Relaxed surfaces of CoTi4S8 (C2/m)

Miller indices refer to the conventional cell with roughly a = 11.4 Å, b = 6.8 Å, c = 8.2 Å, beta = 133.8°. A slab's termination, or an adsorbate's site, needn't be the most stable one. Unless it was free, the lattice is the bulk crystal's, which may come from another functional.

A (20-1) slab with H added as an adsorbate (4 Co, 1 H, 32 S and 16 Ti atoms, net moment 6.7 μB), relaxed in r2SCAN with the first 27 atoms held:
53
Lattice="6.8225 0 0 -0.0206 11.8288 0 0 0 26.0844" pbc="T T F"
Co 6.791 11.825 6.593
S 0.021 2.019 7.48
S 3.416 1.977 7.504
S 5.117 4.953 7.497
S -0.006 7.888 7.501
S 3.421 7.873 7.504
S 1.732 10.845 7.496
S 1.717 4.944 7.566
S 5.081 10.832 7.565
Ti 1.745 2.976 8.942
Ti 5.094 3.007 8.901
Ti 3.443 5.935 8.934
Ti 6.801 5.93 8.93
Ti 1.711 8.819 8.914
Ti 3.397 0.069 8.973
Ti 5.117 8.788 8.953
Ti 0.045 0.022 9.081
S 3.395 9.86 10.34
S 1.732 1.021 10.398
S 5.125 1.034 10.392
S -0.006 3.939 10.354
S 3.438 3.95 10.384
S 1.707 6.916 10.379
S 5.125 6.893 10.374
S 0.017 9.839 10.384
Co 5.143 2.987 11.798
Co 1.718 8.876 11.786
S 0.016 2.022 13.186
S 3.465 1.999 13.245
S 5.152 4.942 13.21
S 1.734 4.966 13.211
S 0.042 7.92 13.233
S 3.421 7.914 13.202
S 1.745 10.826 13.187
S 5.121 10.846 13.17
Ti 0.013 0.002 14.496
Ti 1.74 3.063 14.633
Ti 5.112 8.906 14.647
Ti 3.466 11.795 14.622
Ti 5.155 3.021 14.67
Ti 0.06 5.929 14.655
Ti 3.419 5.925 14.654
Ti 1.76 8.861 14.684
S 1.761 1.016 15.991
S 5.141 6.921 16.012
S 5.186 0.983 16.084
S 0.045 3.968 16.079
S 3.443 3.977 16.073
S 1.742 6.911 16.087
S 0.01 9.88 16.072
S 3.442 9.887 16.083
Co 0.152 0.008 17.072
H 1.121 11.307 18.053

A (20-1) slab with N added as an adsorbate (4 Co, 1 N, 32 S and 16 Ti atoms, net moment 7 μB), relaxed in r2SCAN with the first 27 atoms held:
53
Lattice="6.8225 0 0 -0.0206 11.8288 0 0 0 26.0844" pbc="T T F"
Co 6.791 11.825 6.593
S 0.021 2.019 7.48
S 3.416 1.977 7.504
S 5.117 4.953 7.497
S -0.006 7.888 7.501
S 3.421 7.873 7.504
S 1.732 10.845 7.496
S 1.717 4.944 7.566
S 5.081 10.832 7.565
Ti 1.745 2.976 8.942
Ti 5.094 3.007 8.901
Ti 3.443 5.935 8.934
Ti 6.801 5.93 8.93
Ti 1.711 8.819 8.914
Ti 3.397 0.069 8.973
Ti 5.117 8.788 8.953
Ti 0.045 0.022 9.081
S 3.395 9.86 10.34
S 1.732 1.021 10.398
S 5.125 1.034 10.392
S -0.006 3.939 10.354
S 3.438 3.95 10.384
S 1.707 6.916 10.379
S 5.125 6.893 10.374
S 0.017 9.839 10.384
Co 5.143 2.987 11.798
Co 1.718 8.876 11.786
S 0.031 1.997 13.199
S 3.428 1.997 13.188
S 1.731 4.932 13.225
S 5.147 4.889 13.234
S 0.046 7.894 13.237
S 3.432 7.888 13.211
S 1.712 10.835 13.225
S 5.148 10.799 13.178
Ti 3.558 -0.001 14.583
Ti 1.711 3.021 14.645
Ti 6.727 0.05 14.657
Ti 5.132 2.853 14.72
Ti 0.053 5.894 14.661
Ti 3.426 5.871 14.66
Ti 1.773 8.869 14.653
Ti 5.121 8.893 14.654
N 5.092 0.986 15.517
S 1.813 0.986 16.021
S 5.141 6.892 16.016
S 0.025 3.919 16.079
S 3.444 3.93 16.077
S 1.743 6.892 16.068
S 0.027 9.829 16.102
S 3.46 9.894 16.059
S 5.237 0.967 17.226
Co 0.26 11.743 17.188

A (20-1) slab with N added as an adsorbate (4 Co, 1 N, 32 S and 16 Ti atoms, net moment 7.2 μB), relaxed in r2SCAN with the first 27 atoms held:
53
Lattice="6.8225 0 0 -0.0206 11.8288 0 0 0 26.0844" pbc="T T F"
Co 6.791 11.825 6.593
S 0.021 2.019 7.48
S 3.416 1.977 7.504
S 5.117 4.953 7.497
S -0.006 7.888 7.501
S 3.421 7.873 7.504
S 1.732 10.845 7.496
S 1.717 4.944 7.566
S 5.081 10.832 7.565
Ti 1.745 2.976 8.942
Ti 5.094 3.007 8.901
Ti 3.443 5.935 8.934
Ti 6.801 5.93 8.93
Ti 1.711 8.819 8.914
Ti 3.397 0.069 8.973
Ti 5.117 8.788 8.953
Ti 0.045 0.022 9.081
S 3.395 9.86 10.34
S 1.732 1.021 10.398
S 5.125 1.034 10.392
S -0.006 3.939 10.354
S 3.438 3.95 10.384
S 1.707 6.916 10.379
S 5.125 6.893 10.374
S 0.017 9.839 10.384
Co 5.143 2.987 11.798
Co 1.718 8.876 11.786
S 0.02 1.995 13.21
S 3.474 2.034 13.24
S 5.148 4.942 13.189
S 1.753 4.959 13.19
S 0.043 7.896 13.233
S 3.425 7.917 13.214
S 1.726 10.851 13.219
S 5.156 10.866 13.227
Ti 1.712 3.072 14.648
Ti 3.421 5.932 14.641
Ti 3.462 11.8 14.563
Ti 0.021 0.045 14.71
Ti 5.206 3.047 14.69
Ti 0.068 5.809 14.672
Ti 1.726 8.872 14.683
Ti 5.156 8.907 14.66
N 0.046 4.01 15.648
S 5.165 6.9 15.998
S 1.813 1.007 16.054
S 5.113 1.01 16.132
S 3.441 3.973 16.066
S 1.736 6.892 16.066
S 0.024 9.885 16.087
S 3.448 9.897 16.051
Co 0.069 2.211 16.555
S 0.055 4.15 17.416

A (20-1) slab (4 Co, 32 S and 16 Ti atoms, net moment 6.9 μB), relaxed in r2SCAN with the first 27 atoms held:
52
Lattice="6.8225 0 0 -0.0206 11.8288 0 0 0 26.0844" pbc="T T F"
Co 6.791 11.825 6.593
S 0.021 2.019 7.48
S 3.416 1.977 7.504
S 5.117 4.953 7.497
S -0.006 7.888 7.501
S 3.421 7.873 7.504
S 1.732 10.845 7.496
S 1.717 4.944 7.566
S 5.081 10.832 7.565
Ti 1.745 2.976 8.942
Ti 5.094 3.007 8.901
Ti 3.443 5.935 8.934
Ti 6.801 5.93 8.93
Ti 1.711 8.819 8.914
Ti 3.397 0.069 8.973
Ti 5.117 8.788 8.953
Ti 0.045 0.022 9.081
S 3.395 9.86 10.34
S 1.732 1.021 10.398
S 5.125 1.034 10.392
S -0.006 3.939 10.354
S 3.438 3.95 10.384
S 1.707 6.916 10.379
S 5.125 6.893 10.374
S 0.017 9.839 10.384
Co 5.143 2.987 11.798
Co 1.718 8.876 11.786
S 0.017 2.023 13.208
S 3.464 2.004 13.249
S 5.151 4.948 13.211
S 1.732 4.969 13.216
S 0.043 7.924 13.236
S 3.422 7.912 13.208
S 1.734 10.827 13.196
S 5.127 10.842 13.193
Ti 0.013 0.009 14.506
Ti 1.74 3.075 14.638
Ti 3.461 11.796 14.615
Ti 5.145 3.044 14.679
Ti 0.058 5.934 14.66
Ti 3.415 5.928 14.654
Ti 1.766 8.856 14.693
Ti 5.116 8.883 14.652
S 1.774 1.026 16.024
S 5.14 6.917 16.027
S 5.121 1.019 16.097
S 0.04 3.974 16.09
S 3.436 3.99 16.087
S 1.741 6.907 16.095
S 0.017 9.844 16.111
S 3.443 9.884 16.086
Co 0.062 0.039 16.996

A (20-1) slab with O added as an adsorbate (4 Co, 1 O, 32 S and 16 Ti atoms, net moment 6.1 μB), relaxed in RPBE with the first 35 atoms held:
53
Lattice="6.8757 0 0 -0.0231 11.9224 0 0 0 26.3206" pbc="T T F"
Co 6.845 11.918 6.716
S 0.022 2.046 7.501
S 3.442 1.997 7.549
S 5.155 4.997 7.535
S -0.009 7.948 7.545
S 3.444 7.935 7.537
S 1.754 10.924 7.513
S 1.725 4.989 7.612
S 5.11 10.912 7.59
Ti 3.424 0.047 9.02
Ti 1.754 2.996 8.994
Ti 5.134 3.037 8.955
Ti 3.464 5.985 8.996
Ti 6.845 5.984 8.988
Ti 1.729 8.893 8.971
Ti 5.145 8.86 9.006
Ti 0.044 0.021 9.156
S 6.856 3.965 10.436
S 5.16 6.951 10.438
S 3.405 9.93 10.43
S 1.749 1.031 10.453
S 5.164 1.053 10.464
S 3.472 3.976 10.46
S 1.718 6.984 10.461
S 0.024 9.909 10.462
Co 5.183 3.011 11.909
Co 1.724 8.943 11.912
S 0.007 2.044 13.359
S 3.502 2.024 13.39
S 1.747 5.003 13.382
S 5.189 4.97 13.359
S 0.051 7.989 13.385
S 3.435 7.978 13.361
S 1.743 10.901 13.356
S 5.158 10.923 13.367
Ti 1.732 3.083 14.796
Ti 5.186 3.052 14.834
Ti 3.443 5.929 14.836
Ti 0.061 5.988 14.836
Ti 5.148 8.951 14.802
Ti -0.018 11.901 14.787
Ti 3.484 11.867 14.788
Ti 1.77 8.921 14.855
O 0.015 9.864 15.737
S 1.794 1.044 16.216
S 5.189 6.999 16.21
S 5.15 1.032 16.286
S 0.039 4.014 16.274
S 3.462 4.026 16.283
S 1.745 6.988 16.286
S 3.474 9.938 16.265
Co 0.06 0.29 17.335
S 0.024 10.14 17.503

A (20-1) slab with O added as an adsorbate (4 Co, 1 O, 32 S and 16 Ti atoms, net moment 4.2 μB), relaxed in RPBE with the first 35 atoms held:
53
Lattice="6.8757 0 0 -0.0231 11.9224 0 0 0 26.3206" pbc="T T F"
Co 6.845 11.918 6.716
S 0.022 2.046 7.501
S 3.442 1.997 7.549
S 5.155 4.997 7.535
S -0.009 7.948 7.545
S 3.444 7.935 7.537
S 1.754 10.924 7.513
S 1.725 4.989 7.612
S 5.11 10.912 7.59
Ti 3.424 0.047 9.02
Ti 1.754 2.996 8.994
Ti 5.134 3.037 8.955
Ti 3.464 5.985 8.996
Ti 6.845 5.984 8.988
Ti 1.729 8.893 8.971
Ti 5.145 8.86 9.006
Ti 0.044 0.021 9.156
S 6.856 3.965 10.436
S 5.16 6.951 10.438
S 3.405 9.93 10.43
S 1.749 1.031 10.453
S 5.164 1.053 10.464
S 3.472 3.976 10.46
S 1.718 6.984 10.461
S 0.024 9.909 10.462
Co 5.183 3.011 11.909
Co 1.724 8.943 11.912
S 0.007 2.044 13.359
S 3.502 2.024 13.39
S 1.747 5.003 13.382
S 5.189 4.97 13.359
S 0.051 7.989 13.385
S 3.435 7.978 13.361
S 1.743 10.901 13.356
S 5.158 10.923 13.367
Ti 3.359 11.849 14.718
Ti 1.736 3.078 14.818
Ti 5.21 3.073 14.817
Ti 0.064 5.973 14.808
Ti 3.447 6.022 14.785
Ti 0.008 11.807 14.846
Ti 1.659 8.931 14.93
Ti 5.308 9.029 14.891
O 0.055 9.839 15.589
S 1.832 1.003 16.215
S 5.188 7.023 16.2
S 3.486 9.975 16.249
S 3.446 4.043 16.263
S 1.768 7.001 16.298
S 0.058 4.115 16.364
Co 6.83 1.964 16.62
S 4.699 1.582 16.903
S 6.054 0.027 17.235

A (20-1) slab (4 Co, 32 S and 16 Ti atoms, net moment 6.2 μB), relaxed in RPBE with the first 35 atoms held:
52
Lattice="6.8757 0 0 -0.0231 11.9224 0 0 0 26.3206" pbc="T T F"
Co 6.845 11.918 6.716
S 0.022 2.046 7.501
S 3.442 1.997 7.549
S 5.155 4.997 7.535
S -0.009 7.948 7.545
S 3.444 7.935 7.537
S 1.754 10.924 7.513
S 1.725 4.989 7.612
S 5.11 10.912 7.59
Ti 3.424 0.047 9.02
Ti 1.754 2.996 8.994
Ti 5.134 3.037 8.955
Ti 3.464 5.985 8.996
Ti 6.845 5.984 8.988
Ti 1.729 8.893 8.971
Ti 5.145 8.86 9.006
Ti 0.044 0.021 9.156
S 6.856 3.965 10.436
S 5.16 6.951 10.438
S 3.405 9.93 10.43
S 1.749 1.031 10.453
S 5.164 1.053 10.464
S 3.472 3.976 10.46
S 1.718 6.984 10.461
S 0.024 9.909 10.462
Co 5.183 3.011 11.909
Co 1.724 8.943 11.912
S 0.007 2.044 13.359
S 3.502 2.024 13.39
S 1.747 5.003 13.382
S 5.189 4.97 13.359
S 0.051 7.989 13.385
S 3.435 7.978 13.361
S 1.743 10.901 13.356
S 5.158 10.923 13.367
Ti 0.011 0.011 14.665
Ti 1.761 3.096 14.815
Ti 5.176 3.061 14.849
Ti 0.061 5.97 14.832
Ti 3.443 5.969 14.823
Ti 5.152 8.956 14.827
Ti 3.484 11.907 14.801
Ti 1.772 8.916 14.867
S 1.795 1.041 16.229
S 5.182 6.965 16.21
S 5.151 1.031 16.308
S 0.039 4.006 16.276
S 3.463 4.02 16.284
S 1.752 6.957 16.286
S 0.008 9.909 16.32
S 3.465 9.957 16.272
Co 0.06 0.037 17.104

A (20-1) slab with CO added as an adsorbate (1 C, 4 Co, 1 O, 32 S and 16 Ti atoms, net moment 6 μB), relaxed in RPBE with the first 35 atoms held:
54
Lattice="6.8757 0 0 -0.0231 11.9224 0 0 0 26.3206" pbc="T T F"
Co 6.845 11.918 6.716
S 0.022 2.046 7.501
S 3.442 1.997 7.549
S 5.155 4.997 7.535
S -0.009 7.948 7.545
S 3.444 7.935 7.537
S 1.754 10.924 7.513
S 1.725 4.989 7.612
S 5.11 10.912 7.59
Ti 3.424 0.047 9.02
Ti 1.754 2.996 8.994
Ti 5.134 3.037 8.955
Ti 3.464 5.985 8.996
Ti 6.845 5.984 8.988
Ti 1.729 8.893 8.971
Ti 5.145 8.86 9.006
Ti 0.044 0.021 9.156
S 6.856 3.965 10.436
S 5.16 6.951 10.438
S 3.405 9.93 10.43
S 1.749 1.031 10.453
S 5.164 1.053 10.464
S 3.472 3.976 10.46
S 1.718 6.984 10.461
S 0.024 9.909 10.462
Co 5.183 3.011 11.909
Co 1.724 8.943 11.912
S 0.007 2.044 13.359
S 3.502 2.024 13.39
S 1.747 5.003 13.382
S 5.189 4.97 13.359
S 0.051 7.989 13.385
S 3.435 7.978 13.361
S 1.743 10.901 13.356
S 5.158 10.923 13.367
Ti 0.014 0.007 14.734
Ti 1.747 3.058 14.813
Ti 0.059 5.973 14.831
Ti 3.432 5.962 14.834
Ti 5.161 8.993 14.824
Ti 3.484 11.902 14.805
Ti 5.195 3.043 14.854
Ti 1.764 8.943 14.864
S 1.774 1.032 16.216
S 5.182 6.975 16.193
S 5.207 0.995 16.287
S 0.041 4.006 16.271
S 3.465 4.01 16.271
S 1.75 6.965 16.281
S 0.002 9.967 16.295
S 3.468 9.961 16.274
Co 0.101 0.043 17.346
C 6.814 0.056 19.154
O 6.673 0.06 20.301

A (20-1) slab with C added as an adsorbate (1 C, 4 Co, 32 S and 16 Ti atoms, net moment 4.3 μB), relaxed in RPBE with the first 35 atoms held:
53
Lattice="6.8757 0 0 -0.0231 11.9224 0 0 0 26.3206" pbc="T T F"
Co 6.845 11.918 6.716
S 0.022 2.046 7.501
S 3.442 1.997 7.549
S 5.155 4.997 7.535
S -0.009 7.948 7.545
S 3.444 7.935 7.537
S 1.754 10.924 7.513
S 1.725 4.989 7.612
S 5.11 10.912 7.59
Ti 3.424 0.047 9.02
Ti 1.754 2.996 8.994
Ti 5.134 3.037 8.955
Ti 3.464 5.985 8.996
Ti 6.845 5.984 8.988
Ti 1.729 8.893 8.971
Ti 5.145 8.86 9.006
Ti 0.044 0.021 9.156
S 6.856 3.965 10.436
S 5.16 6.951 10.438
S 3.405 9.93 10.43
S 1.749 1.031 10.453
S 5.164 1.053 10.464
S 3.472 3.976 10.46
S 1.718 6.984 10.461
S 0.024 9.909 10.462
Co 5.183 3.011 11.909
Co 1.724 8.943 11.912
S 0.007 2.044 13.359
S 3.502 2.024 13.39
S 1.747 5.003 13.382
S 5.189 4.97 13.359
S 0.051 7.989 13.385
S 3.435 7.978 13.361
S 1.743 10.901 13.356
S 5.158 10.923 13.367
Ti 0.017 0.01 14.606
Ti 1.763 3.086 14.824
Ti 0.061 5.97 14.828
Ti 3.438 5.977 14.83
Ti 5.155 8.967 14.839
Ti 3.486 11.906 14.827
Ti 5.18 3.055 14.859
Ti 1.772 8.926 14.875
S 1.734 1.001 16.225
S 5.185 6.974 16.209
S 5.221 0.996 16.289
S 0.043 4 16.272
S 3.464 4.007 16.282
S 1.75 6.964 16.287
S 0.016 9.991 16.296
S 3.468 9.966 16.278
Co 0.061 0.036 17.378
C 0.082 0.063 18.924

A (20-1) slab with C added as an adsorbate (1 C, 4 Co, 32 S and 16 Ti atoms, net moment 6.9 μB), relaxed in RPBE with the first 35 atoms held:
53
Lattice="6.8757 0 0 -0.0231 11.9224 0 0 0 26.3206" pbc="T T F"
Co 6.845 11.918 6.716
S 0.022 2.046 7.501
S 3.442 1.997 7.549
S 5.155 4.997 7.535
S -0.009 7.948 7.545
S 3.444 7.935 7.537
S 1.754 10.924 7.513
S 1.725 4.989 7.612
S 5.11 10.912 7.59
Ti 3.424 0.047 9.02
Ti 1.754 2.996 8.994
Ti 5.134 3.037 8.955
Ti 3.464 5.985 8.996
Ti 6.845 5.984 8.988
Ti 1.729 8.893 8.971
Ti 5.145 8.86 9.006
Ti 0.044 0.021 9.156
S 6.856 3.965 10.436
S 5.16 6.951 10.438
S 3.405 9.93 10.43
S 1.749 1.031 10.453
S 5.164 1.053 10.464
S 3.472 3.976 10.46
S 1.718 6.984 10.461
S 0.024 9.909 10.462
Co 5.183 3.011 11.909
Co 1.724 8.943 11.912
S 0.007 2.044 13.359
S 3.502 2.024 13.39
S 1.747 5.003 13.382
S 5.189 4.97 13.359
S 0.051 7.989 13.385
S 3.435 7.978 13.361
S 1.743 10.901 13.356
S 5.158 10.923 13.367
Ti 5.197 3 14.841
Ti 1.724 3.058 14.79
Ti 3.453 5.938 14.846
Ti 0.057 6.022 14.819
Ti 5.036 9.058 14.848
Ti 3.515 11.871 14.834
Ti 1.804 8.967 14.877
Ti 0.022 11.885 14.855
C 3.481 9.943 15.985
S 1.76 1.068 16.239
S 0.046 4.005 16.247
S 5.178 6.977 16.183
S 5.203 0.998 16.261
S 3.469 4.007 16.257
S 1.749 6.97 16.274
S 6.853 9.934 16.336
Co 1.931 10.87 16.727
S 3.569 9.924 17.734
